Relaxed surfaces of MoPt (Pmma)

Miller indices refer to the conventional cell with roughly a = 4.5 Å, b = 2.7 Å, c = 5.0 Å. A slab's termination, or an adsorbate's site, needn't be the most stable one. Unless it was free, the lattice is the bulk crystal's, which may come from another functional.

A (100) slab with Pt4 beyond the crystal's formula (10 Mo and 14 Pt atoms), relaxed in r2SCAN:
24
Lattice="4.9523 0 0 0 5.4585 0 0 0 25.7702" pbc="T T F"
Pt 0.732 0 7.258
Pt 3.272 1.354 7.325
Pt 3.272 4.104 7.325
Mo 0.701 2.729 7.421
Mo 4.152 0 9.517
Mo 4.126 2.729 9.485
Pt 1.646 1.372 9.561
Pt 1.646 4.087 9.561
Mo 0.787 0 11.754
Pt 3.285 1.359 11.768
Mo 0.808 2.729 11.774
Pt 3.285 4.1 11.768
Mo 4.166 0 14.016
Pt 1.667 1.359 14.003
Mo 4.145 2.729 13.996
Pt 1.667 4.1 14.003
Pt 3.306 1.372 16.209
Pt 3.306 4.087 16.209
Mo 0.8 0 16.253
Mo 0.826 2.729 16.285
Mo 4.251 2.729 18.349
Pt 1.68 1.354 18.445
Pt 1.68 4.104 18.445
Pt 4.22 0 18.512

A (100) slab with Pt4 beyond the crystal's formula (4 Mo and 8 Pt atoms), relaxed in r2SCAN:
12
Lattice="2.7292 0 0 0 4.9523 0 0 0 25.7702" pbc="T T F"
Pt 0 0.696 7.29
Pt 1.365 3.239 7.314
Mo 0 4.144 9.498
Pt 1.365 1.644 9.632
Mo 0 0.784 11.76
Pt 1.365 3.289 11.757
Pt 1.365 1.663 14.013
Mo 0 4.168 14.01
Pt 1.365 3.309 16.138
Mo 0 0.808 16.272
Pt 1.365 1.714 18.456
Pt 0 4.256 18.48

A (100) slab (6 Mo and 6 Pt atoms), relaxed in r2SCAN:
12
Lattice="2.7292 0 0 0 4.9523 0 0 0 25.7702" pbc="T T F"
Pt 1.365 3.371 7.309
Mo 0 0.792 7.365
Pt 1.365 1.677 9.538
Mo 0 4.161 9.477
Mo 0 0.806 11.794
Pt 1.365 3.289 11.759
Pt 1.365 1.663 14.011
Mo 0 4.146 13.976
Pt 1.365 3.275 16.232
Mo 0 0.791 16.293
Mo 0 4.16 18.406
Pt 1.365 1.582 18.461
